Relaxed surfaces of V7Ga (I4/mmm)

Miller indices refer to the conventional cell with roughly a = 4.2 Å, c = 11.8 Å. A slab's termination, or an adsorbate's site, needn't be the most stable one. Unless it was free, the lattice is the bulk crystal's, which may come from another functional.

A (001) slab (3 Ga and 21 V atoms), relaxed in PBEsol with the first 12 atoms held:
24
Lattice="4.1936 0 0 0 4.1936 0 0 0 30.9121" pbc="T T F"
Ga 0 0 11.689
V 2.097 2.097 11.689
V 2.097 0 13.252
V 0 2.097 13.252
V 2.097 2.097 14.639
V 0 0 14.71
V 2.097 0 16.098
V 0 2.097 16.098
V 0 0 17.66
Ga 2.097 2.097 17.66
V 2.097 0 19.223
V 0 2.097 19.223
V 2.097 0 7.406
V 0 2.097 7.406
V 0 0 8.681
V 2.097 2.097 8.694
V 2.097 0 10.12
V 0 2.097 10.12
V 0 0 20.608
V 2.097 2.097 20.723
V 2.097 0 22.117
V 0 2.097 22.117
V 2.097 2.097 23.485
Ga 0 0 23.584

A (114) slab (5 Ga and 35 V atoms), relaxed in PBEsol:
40
Lattice="5.9307 0 0 2.9653 8.4163 0 0 0 23.0747" pbc="T T F"
Ga 2.965 2.131 7.261
V 5.931 2.091 7.45
V 2.965 6.39 7.368
V 5.931 6.362 7.395
V 4.483 4.334 7.491
V 7.379 4.334 7.491
V 4.525 8.346 7.463
V 7.336 8.346 7.463
V 2.965 0.024 9.447
V 1.448 2.178 9.426
V 4.483 2.178 9.426
V 2.965 4.273 9.396
V 5.931 4.263 9.425
V 4.421 6.33 9.392
V 7.441 6.33 9.392
Ga 5.931 0.039 9.523
V 2.965 2.172 11.503
V 4.453 4.215 11.457
V 7.409 4.215 11.457
V 2.965 6.385 11.537
Ga 5.931 6.385 11.537
V 1.487 0.138 11.617
V 4.443 0.138 11.617
V 5.931 2.181 11.572
V 2.965 0.091 13.649
V 1.518 2.175 13.648
V 4.413 2.175 13.648
Ga 2.965 4.315 13.552
V 5.931 4.329 13.628
V 5.931 0.08 13.679
V 4.421 6.44 13.682
V 7.441 6.44 13.682
V 1.517 0.019 15.584
V 4.413 0.019 15.584
V 2.965 2.262 15.625
V 4.525 4.423 15.612
V 7.336 4.423 15.612
V 2.965 6.379 15.706
V 5.931 6.407 15.68
Ga 5.931 2.222 15.814

A (100) slab (5 Ga and 35 V atoms), relaxed in PBEsol:
40
Lattice="4.1936 0 0 0 11.9434 0 0 0 22.9472" pbc="T T F"
Ga 0 5.972 7.249
V 2.097 1.582 7.37
V 0 2.959 7.362
V 2.097 4.383 7.447
V 2.097 7.56 7.447
V 0 8.984 7.362
V 2.097 10.362 7.37
V 0 0 7.471
V 2.097 5.972 9.294
Ga 2.097 0 9.441
V 0 1.529 9.392
V 2.097 2.987 9.389
V 0 4.406 9.352
V 0 7.537 9.352
V 2.097 8.956 9.389
V 0 10.414 9.392
V 0 0 11.474
V 2.097 1.603 11.474
V 0 2.996 11.474
V 2.097 4.43 11.474
Ga 0 5.972 11.474
V 2.097 7.513 11.474
V 0 8.948 11.474
V 2.097 10.34 11.474
Ga 2.097 0 13.506
V 0 1.529 13.555
V 2.097 2.987 13.559
V 0 4.406 13.596
V 0 7.537 13.596
V 2.097 8.956 13.559
V 0 10.414 13.555
V 2.097 5.972 13.653
V 0 0 15.476
V 2.097 4.383 15.5
V 2.097 7.56 15.5
V 2.097 1.582 15.577
V 0 2.959 15.585
V 0 8.984 15.585
V 2.097 10.362 15.577
Ga 0 5.972 15.698

A (112) slab (8 Ga and 56 V atoms), relaxed in PBEsol:
64
Lattice="5.9307 0 0 0 13.3348 0 0 0 25.2154" pbc="T T F"
V 0 2.706 7.51
V 2.965 2.684 7.551
V 1.525 0.835 8.086
V 4.405 0.835 8.086
V 1.619 7.455 8.252
V 4.311 7.455 8.252
Ga 0 5.384 8.539
Ga 0 12.032 8.56
V 2.965 5.512 8.66
V 2.965 12.055 8.71
V 1.468 3.338 9.253
V 4.463 3.338 9.253
V 1.424 9.983 9.268
V 4.507 9.983 9.268
V 0 1.375 9.948
V 0 8.042 9.915
V 2.965 1.369 9.979
V 2.965 8.077 10.054
V 1.496 6.073 10.641
V 4.435 6.073 10.641
V 1.507 12.713 10.621
V 4.424 12.713 10.621
V 0 10.683 11.223
V 0 4.033 11.286
Ga 2.965 3.998 11.29
Ga 2.965 10.665 11.256
V 1.469 8.662 11.936
V 4.462 8.662 11.936
V 1.501 1.955 11.96
V 4.43 1.955 11.96
V 0 13.33 12.548
V 2.965 0.052 12.623
V 0 6.689 12.593
V 2.965 6.746 12.667
V 1.465 4.786 13.255
V 4.466 4.786 13.255
V 1.497 11.413 13.279
V 4.434 11.413 13.279
Ga 0 2.742 13.925
V 2.965 2.707 13.93
Ga 0 9.41 13.959
V 2.965 9.392 13.993
V 1.469 0.668 14.575
V 4.461 0.668 14.575
V 1.458 7.363 14.594
V 4.472 7.363 14.594
V 0 5.371 15.237
V 0 11.998 15.162
V 2.965 5.366 15.267
V 2.965 12.034 15.3
V 1.542 10.093 15.947
V 4.389 10.093 15.947
V 1.498 3.403 15.963
V 4.433 3.403 15.963
V 0 8.02 16.505
V 0 1.229 16.556
Ga 2.965 1.356 16.676
Ga 2.965 8.044 16.655
V 1.346 12.62 16.963
V 4.585 12.62 16.963
V 1.44 5.906 17.129
V 4.491 5.906 17.129
V 2.965 4.034 17.706
V 0 4.057 17.664

A (118) slab (8 Ga and 56 V atoms), relaxed in PBEsol:
64
Lattice="5.9307 0 0 2.9653 13.2797 0 0 0 25.1026" pbc="T T F"
V 1.508 2.072 7.54
V 4.422 2.072 7.54
Ga 2.965 10.622 7.929
V 2.965 3.982 8.002
V 5.931 3.97 8.018
V 5.931 10.608 8.049
V 4.509 12.6 8.572
V 7.352 12.6 8.572
V 1.441 5.878 8.683
V 4.49 5.878 8.683
Ga 5.931 7.978 9.048
V 5.931 1.362 9.225
V 2.965 7.92 9.187
V 2.965 1.384 9.289
V 1.491 3.349 9.904
V 4.439 3.349 9.904
V 4.469 9.966 9.864
V 7.392 9.966 9.864
V 2.965 11.982 10.468
V 5.931 11.966 10.487
V 5.931 5.332 10.587
Ga 2.965 5.322 10.697
V 1.441 0.655 11.151
V 4.49 0.655 11.151
V 4.445 7.379 11.223
V 7.416 7.379 11.223
V 2.965 9.287 11.802
V 2.965 2.701 11.94
Ga 5.931 2.707 11.949
V 5.931 9.315 11.889
V 4.46 11.26 12.391
V 7.401 11.26 12.391
V 1.471 4.742 12.712
V 4.46 4.742 12.712
Ga 2.965 0.015 13.154
V 5.931 0.021 13.163
V 5.931 6.687 13.213
V 2.965 6.715 13.301
V 4.445 8.623 13.88
V 7.416 8.623 13.88
V 1.525 2.067 13.951
V 4.406 2.067 13.951
Ga 2.965 10.68 14.406
V 5.931 10.67 14.516
V 2.965 4.02 14.635
V 5.931 4.036 14.616
V 1.461 6.036 15.238
V 4.469 6.036 15.238
V 4.439 12.653 15.199
V 7.422 12.653 15.199
V 5.931 1.338 15.814
V 2.965 1.36 15.878
V 2.965 8.082 15.915
Ga 5.931 8.024 16.055
V 4.49 10.124 16.42
V 7.371 10.124 16.42
V 1.422 3.402 16.531
V 4.509 3.402 16.531
V 5.931 5.394 17.054
V 2.965 12.02 17.101
V 5.931 12.032 17.084
Ga 2.965 5.38 17.173
V 1.457 0.65 17.563
V 4.474 0.65 17.563

A (314) slab (9 Ga and 63 V atoms), relaxed in PBEsol:
72
Lattice="6.6674 0 0 2.6377 12.9964 0 0 0 24.3126" pbc="T T F"
V 3.768 0.349 7.26
V 5.231 1.499 7.42
Ga 6.787 8.217 7.401
V 1.004 3.228 7.478
V 2.719 4.853 7.466
V 2.092 9.974 7.504
V 4.728 6.638 7.645
V 4.232 11.474 7.602
Ga 5.37 4.236 8.443
V 4.602 9.172 8.432
V 1.372 1.115 8.517
V 2.634 7.625 8.5
V 8.694 12.379 8.536
V 3.259 2.704 8.611
V 7.403 5.924 8.558
V 6.703 10.835 8.572
V 3.329 5.434 9.635
V 1.374 3.78 9.743
V 5.358 7.095 9.727
V 2.699 10.31 9.71
V 4.686 11.947 9.701
Ga 4.072 0.556 9.829
V 6.112 2.146 9.786
V 7.512 8.69 9.788
V 0.049 -0.001 10.948
V 1.967 1.606 10.944
V 1.354 6.492 10.93
Ga 5.358 9.723 10.912
V 4.03 3.221 10.973
V 6.078 4.849 10.997
V 3.293 8.145 10.977
V 7.411 11.367 10.999
V 1.962 4.354 12.137
V 3.287 10.838 12.084
V 4.772 1.058 12.229
V 6.692 2.709 12.157
Ga 4.03 5.948 12.156
V 6.097 7.542 12.175
V 8.034 9.187 12.156
V 5.349 12.446 12.156
V 0.648 0.529 13.314
V 4.766 3.751 13.335
V 1.982 7.047 13.316
V 4.03 8.675 13.34
Ga 2.702 2.173 13.401
V 6.705 5.404 13.383
V 6.092 10.29 13.369
V 8.01 11.897 13.365
V 7.215 3.206 14.525
V 8.615 9.75 14.526
Ga 3.988 11.34 14.484
V 5.36 1.586 14.603
V 2.701 4.801 14.585
V 6.686 8.116 14.57
V 6.011 12.945 14.612
V 4.731 6.462 14.678
V 1.356 1.061 15.74
V 4.8 9.192 15.702
V 5.425 4.271 15.813
V 7.324 5.972 15.755
V 6.687 10.781 15.795
V 8.67 12.513 15.776
V 3.457 2.724 15.88
Ga 2.689 7.66 15.869
V 3.827 0.422 16.711
V 3.331 5.258 16.668
V 5.968 1.922 16.808
V 5.341 7.043 16.846
V 7.056 8.668 16.835
Ga 1.272 3.679 16.912
V 2.829 10.397 16.893
V 4.292 11.547 17.053

A (312) slab (8 Ga and 56 V atoms), relaxed in PBEsol:
64
Lattice="6.6674 0 0 1.3921 12.1669 0 0 0 24.9013" pbc="T T F"
V 1.562 3.523 7.577
V 0.651 1.212 7.784
V 5.015 7.154 7.907
Ga 1.443 10.839 7.984
V 4.089 4.625 8.141
V 3.305 2.168 8.234
V 7.312 8.413 8.477
V 3.967 11.977 8.54
V 6.752 5.884 8.591
V 6.107 3.341 8.924
V 3.46 9.503 9.009
Ga 2.72 6.963 9.141
V 5.368 0.933 9.273
V 5.942 10.59 9.413
V 2.004 4.512 9.592
V 1.346 2.051 9.893
V 5.408 8.135 9.916
V 4.768 5.663 10.159
V 2.158 11.85 10.203
Ga 4.034 3.185 10.528
V 1.396 9.325 10.493
V 3.325 0.716 10.778
V 7.405 6.823 10.836
V 4.071 10.451 11.128
V 6.735 4.382 11.175
V 3.444 8.015 11.535
V 6.07 1.928 11.554
Ga 6.736 11.578 11.742
V 2.732 5.52 11.802
V 1.968 3.011 12.126
V 6.012 9.097 12.11
V 1.392 0.595 12.446
V 5.348 6.664 12.455
V 4.773 4.248 12.775
V 2.121 10.329 12.792
V 4.009 1.739 13.099
Ga 1.397 7.848 13.159
V 0.671 5.331 13.348
V 4.689 11.411 13.366
V 6.673 2.877 13.727
V 4.062 8.975 13.773
V 6.003 0.436 14.065
V 3.416 6.543 14.123
Ga 2.707 4.074 14.373
V 6.737 10.1 14.408
V 1.973 1.596 14.742
V 5.975 7.576 14.698
V 5.395 5.208 15.008
V 2.725 11.291 14.985
V 4.737 2.747 15.309
V 2.191 8.836 15.488
V 1.372 6.326 15.629
Ga 4.02 0.296 15.761
V 4.673 9.922 15.892
V 0.634 3.917 15.978
V 6.656 1.375 16.31
V 4.166 7.449 16.361
V 7.488 11.013 16.424
V 3.435 5.091 16.668
V 2.651 2.633 16.76
Ga 6.69 8.586 16.917
V 1.726 0.104 16.994
V 6.089 6.047 17.118
V 5.179 3.736 17.324

A (110) slab (4 Ga and 28 V atoms), relaxed in PBEsol with the first 16 atoms held:
32
Lattice="5.9307 0 0 -2.9653 5.9717 0 0 0 24.9386" pbc="T T F"
V 1.483 1.563 10.245
V 4.448 1.563 10.245
V -1.483 4.409 10.245
V 1.483 4.409 10.245
Ga 0 0 11.728
V 2.965 0 11.728
V 0 3.022 11.728
V 2.965 2.95 11.728
V 1.483 1.563 13.211
V 4.448 1.563 13.211
V -1.483 4.409 13.211
V 1.483 4.409 13.211
V 0 0 14.693
Ga 2.965 0 14.693
V 0 2.95 14.693
V 2.965 3.022 14.693
V 1.352 1.58 7.401
V 4.579 1.58 7.401
V -1.613 4.392 7.401
V 1.613 4.392 7.401
V 2.965 2.937 8.739
V 0 3.034 8.739
V 0 0 8.776
Ga 2.965 0 8.762
V 1.488 1.541 16.214
V 4.443 1.541 16.214
V -1.478 4.431 16.214
V 1.478 4.431 16.214
V 2.965 0 17.529
V 0 2.984 17.466
V 2.965 2.988 17.466
Ga 0 0 17.662

A (116) slab (14 Ga and 98 V atoms), relaxed in PBEsol:
112
Lattice="5.9307 0 0 0 21.4289 0 0 0 26.129" pbc="T T F"
Ga 2.965 0.126 7.366
V 0 0.126 7.52
V 1.452 2.168 7.889
V 4.478 2.168 7.889
V 1.507 12.879 7.985
V 4.424 12.879 7.985
V 0 4.135 8.21
V 2.965 4.116 8.164
V 0 14.829 8.239
V 2.965 14.849 8.226
V 1.431 6.043 8.66
V 4.5 6.043 8.66
V 1.412 16.847 8.736
V 4.519 16.847 8.736
Ga 0 19.012 8.666
Ga 0 8.209 8.786
V 2.965 18.989 8.818
V 2.965 8.166 8.939
V 1.563 10.288 9.35
V 4.368 10.288 9.35
V 1.47 21.043 9.363
V 4.461 21.043 9.363
V 0 12.379 9.735
V 0 1.71 9.802
V 2.965 1.713 9.81
V 2.965 12.413 9.807
V 1.503 3.724 10.186
V 4.427 3.724 10.186
V 1.492 14.425 10.164
V 4.439 14.425 10.164
V 0 5.763 10.628
Ga 2.965 5.771 10.735
V 0 16.447 10.668
Ga 2.965 16.451 10.772
V 1.484 18.581 10.921
V 4.447 18.581 10.921
V 1.506 7.881 10.955
V 4.425 7.881 10.955
V 0 9.911 11.297
V 2.965 9.876 11.327
V 2.965 20.575 11.279
V 0 20.617 11.381
V 1.445 11.901 11.749
V 4.486 11.901 11.749
V 1.464 1.235 11.762
V 4.467 1.235 11.762
Ga 0 3.343 12.287
V 2.965 3.346 12.302
Ga 0 14.045 12.277
V 2.965 14.039 12.278
V 1.467 5.46 12.802
V 4.464 5.46 12.802
V 1.471 16.174 12.835
V 4.46 16.174 12.835
V 0 7.456 13.037
V 2.965 7.453 13.092
V 0 18.165 13.068
V 2.965 18.173 13.061
V 1.498 9.449 13.327
V 4.432 9.449 13.327
V 1.495 20.164 13.294
V 4.436 20.164 13.294
V 0 11.563 13.827
Ga 2.965 11.566 13.842
V 0 0.87 13.851
Ga 2.965 0.864 13.852
V 1.52 3.008 14.38
V 4.41 3.008 14.38
V 1.502 13.674 14.367
V 4.429 13.674 14.367
V 2.965 15.721 14.748
V 0 5.033 14.802
V 2.965 4.998 14.832
V 0 15.763 14.85
V 1.46 7.028 15.174
V 4.471 7.028 15.174
V 1.482 17.757 15.208
V 4.449 17.757 15.208
Ga 0 9.138 15.394
Ga 0 19.887 15.358
V 2.965 9.146 15.501
V 2.965 19.891 15.461
V 1.462 11.185 15.943
V 4.469 11.185 15.943
V 1.473 0.484 15.965
V 4.457 0.484 15.965
V 0 2.496 16.322
V 0 13.196 16.319
V 2.965 13.199 16.327
V 2.965 2.53 16.394
V 1.402 4.621 16.779
V 4.528 4.621 16.779
V 1.496 15.295 16.766
V 4.435 15.295 16.766
V 0 6.743 17.19
Ga 2.965 6.7 17.343
V 0 17.349 17.311
V 1.554 19.491 17.393
V 4.377 19.491 17.393
V 1.535 8.866 17.469
V 4.396 8.866 17.469
Ga 2.965 17.326 17.463
V 0 0.06 17.903
V 2.965 0.08 17.89
V 2.965 10.774 17.919
V 0 10.793 17.965
V 1.458 2.03 18.144
V 4.472 2.03 18.144
V 1.513 12.741 18.24
V 4.418 12.741 18.24
V 2.965 14.783 18.609
Ga 0 14.783 18.763

A (1 1 10) slab (10 Ga and 70 V atoms), relaxed in PBEsol with the first 30 atoms held:
80
Lattice="5.9307 0 0 0 15.9841 0 0 0 26.0626" pbc="T T F"
V 1.483 0.272 11.028
V 4.448 0.272 11.028
V 0 11.585 11.336
V 2.965 11.612 11.403
V 1.483 6.941 11.711
V 4.448 6.941 11.711
Ga 0 2.231 11.923
V 2.965 2.231 11.923
V 1.483 13.505 12.135
V 4.448 13.505 12.135
V 2.965 8.834 12.444
V 0 8.861 12.511
V 1.483 4.19 12.819
V 4.448 4.19 12.819
V 0 15.464 13.031
Ga 2.965 15.464 13.031
V 1.483 10.755 13.243
V 4.448 10.755 13.243
V 0 6.084 13.552
V 2.965 6.111 13.618
V 1.483 1.44 13.927
V 4.448 1.44 13.927
Ga 0 12.714 14.139
V 2.965 12.714 14.139
V 1.483 8.004 14.351
V 4.448 8.004 14.351
V 2.965 3.333 14.66
V 0 3.36 14.726
V 1.483 14.673 15.035
V 4.448 14.673 15.035
V 1.495 2.02 7.485
V 4.436 2.02 7.485
V 0 3.825 8.116
V 2.965 3.821 8.109
V 1.479 15.157 8.553
V 4.452 15.157 8.553
Ga 2.965 10.44 8.709
V 0 10.405 8.816
V 1.435 5.681 8.943
V 4.496 5.681 8.943
V 0 1.127 9.17
V 2.965 1.121 9.188
V 1.433 12.381 9.467
V 4.497 12.381 9.467
Ga 0 7.722 9.61
V 2.965 7.672 9.716
V 1.499 3.039 9.97
V 4.431 3.039 9.97
V 2.965 14.323 10.229
V 0 14.353 10.263
V 1.458 9.653 10.585
V 4.472 9.653 10.585
V 0 4.978 10.788
Ga 2.965 4.982 10.876
Ga 2.965 9.965 15.185
V 0 9.963 15.262
V 1.476 5.296 15.472
V 4.454 5.296 15.472
V 0 0.565 15.818
V 2.965 0.608 15.821
V 1.49 11.889 16.108
V 4.44 11.889 16.108
V 2.965 7.226 16.375
Ga 0 7.187 16.474
V 1.503 2.531 16.572
V 4.428 2.531 16.572
V 0 13.824 16.915
V 2.965 13.806 16.869
V 1.428 9.249 17.107
V 4.503 9.249 17.107
V 0 4.489 17.295
Ga 2.965 4.489 17.384
V 1.543 15.793 17.709
V 4.388 15.793 17.709
V 0 11.112 17.935
V 2.965 11.09 17.929
V 2.965 1.767 18.336
Ga 0 1.753 18.456
V 1.498 12.976 18.551
V 4.433 12.976 18.551

A (215) slab (14 Ga and 98 V atoms), relaxed in PBEsol:
112
Lattice="8.9234 0 0 -0.9307 15.9569 0 0 0 24.8857" pbc="T T F"
Ga 4.014 13.49 7.406
V 3.69 10.937 7.682
V 8.641 3.096 7.824
V 2.953 8.541 7.849
V 7.839 0.576 7.892
V 6.483 13.945 7.958
V 2.062 6.064 8.131
V 5.979 11.403 8.202
V 1.301 0.888 8.347
V 2.06 3.418 8.296
V 5.304 8.842 8.318
V -0.078 14.31 8.436
V 4.742 6.313 8.465
Ga 3.936 1.281 8.662
V 4.538 3.794 8.743
Ga 7.92 9.259 8.679
V -0.467 11.826 8.664
V 7.304 6.637 8.96
V 2.359 14.717 8.996
V 2.046 12.238 9.064
V 6.889 4.246 9.198
V 1.533 9.878 9.205
V 6.446 1.845 9.295
V 4.949 15.196 9.369
V 0.924 7.322 9.472
V 0.429 4.759 9.682
V 4.455 12.64 9.769
V -0.004 2.195 9.926
V 3.982 10.167 9.909
V 3.452 7.651 9.994
V 7.426 15.633 10.001
Ga 2.967 5.125 10.338
Ga 6.947 13.112 10.327
V 2.439 2.606 10.481
V 5.934 8.025 10.531
V 6.442 10.567 10.466
V 1.923 0.061 10.566
V 5.471 5.569 10.724
V 0.56 13.517 10.675
V 0.035 11.001 10.915
V 4.971 3.013 10.975
V 4.42 0.409 11.138
V 8.396 8.433 11.161
V 7.91 5.999 11.315
V 2.995 13.971 11.31
V 7.484 3.496 11.543
V 2.549 11.486 11.51
Ga 6.909 0.962 11.734
Ga 1.984 8.961 11.686
V 1.414 6.405 12.002
V 5.425 14.377 12.001
V 0.949 3.911 12.137
V 4.944 11.878 12.136
V 0.5 1.397 12.196
V 4.508 9.383 12.18
V 3.942 6.843 12.443
V 7.938 14.821 12.443
V 2.939 1.807 12.75
V 3.375 4.302 12.706
V 6.934 9.775 12.749
V 7.383 12.288 12.69
V 6.469 7.28 12.884
V 1.528 15.265 12.885
Ga 5.899 4.724 13.2
Ga 0.974 12.723 13.152
V 0.399 10.189 13.343
V 5.335 2.199 13.376
V -0.026 7.686 13.571
V 3.957 15.671 13.576
V 8.411 5.252 13.724
V 3.463 13.276 13.748
V 2.912 10.672 13.911
V 7.849 2.684 13.971
V 7.323 0.168 14.21
V 2.413 8.116 14.162
V 5.96 13.624 14.32
V 1.442 3.118 14.419
V 1.95 5.66 14.354
V 5.444 11.079 14.405
Ga 4.916 8.56 14.548
Ga 0.936 0.573 14.559
V 4.431 6.034 14.892
V -0.474 14.009 14.885
V 3.901 3.518 14.977
V 7.887 11.49 14.959
V 3.428 1.045 15.117
V 7.454 8.926 15.204
V 6.959 6.363 15.413
V 2.004 14.446 15.516
V 1.437 11.841 15.591
V 6.35 3.807 15.68
V 0.994 9.439 15.688
V 5.838 1.448 15.822
V 0.579 7.048 15.925
V 4.594 14.925 15.889
V 3.345 9.891 16.142
V 8.351 1.859 16.222
Ga -0.037 4.426 16.207
Ga 3.948 12.404 16.224
V 3.141 7.372 16.42
V 6.582 12.797 16.538
V 7.03 15.332 16.45
V 2.579 4.844 16.567
V 5.824 10.268 16.59
V 1.904 2.283 16.684
V 5.821 7.621 16.754
V 0.469 15.697 16.928
V 4.931 5.144 17.036
V 0.044 13.109 16.994
V 8.166 10.589 17.061
V 4.194 2.748 17.204
Ga 3.869 0.195 17.48

A (301) slab (8 Ga and 56 V atoms), relaxed in PBEsol with the first 24 atoms held:
64
Lattice="4.1936 0 0 -2.0968 18.0373 0 0 0 25.4854" pbc="T T F"
V 2.097 17.55 10.751
V 2.097 1.065 10.933
V 0 2.443 11.094
V 2.097 3.891 11.263
Ga 0 5.444 11.445
V 2.097 6.996 11.627
V 0 8.445 11.796
V 2.097 9.823 11.958
V 0 11.375 12.139
V 2.097 12.927 12.321
V 0 14.305 12.482
V 2.097 15.754 12.652
Ga 0 17.306 12.834
V 0 0.821 13.015
V 2.097 2.27 13.185
V 0 3.648 13.346
V 2.097 5.2 13.528
V 0 6.752 13.709
V 2.097 8.13 13.871
V 0 9.579 14.04
Ga 2.097 11.131 14.222
V 0 12.683 14.404
V 2.097 14.132 14.573
V 0 15.51 14.734
Ga 0 5.895 7.42
V 2.097 7.435 7.64
V 0 8.835 7.73
V 2.097 10.237 7.884
V 0 11.824 8.158
V 2.097 13.421 8.233
V 0 14.796 8.405
V 2.097 16.19 8.682
Ga 0 17.778 8.668
V 0 1.288 9.017
V 2.097 2.702 9.059
V 0 4.031 9.214
V 2.097 5.689 9.343
V 0 7.229 9.559
V 2.097 8.628 9.723
V 0 10.101 9.882
Ga 2.097 11.61 10.092
V 0 13.114 10.235
V 2.097 14.561 10.418
V 0 15.983 10.565
V 2.097 17.071 14.991
V 2.097 0.598 15.109
V 0 2.01 15.257
V 2.097 3.453 15.432
Ga 0 4.971 15.577
V 2.097 6.507 15.781
V 0 7.98 15.934
V 2.097 9.457 16.226
V 0 10.911 16.156
V 2.097 12.487 16.504
V 0 13.849 16.591
V 2.097 15.265 16.67
V 0 0.394 17.026
Ga 0 16.832 17
V 2.097 1.798 17.267
V 0 3.147 17.439
V 2.097 4.78 17.495
V 0 6.336 17.78
V 2.097 7.686 17.895
V 0 9.291 17.862
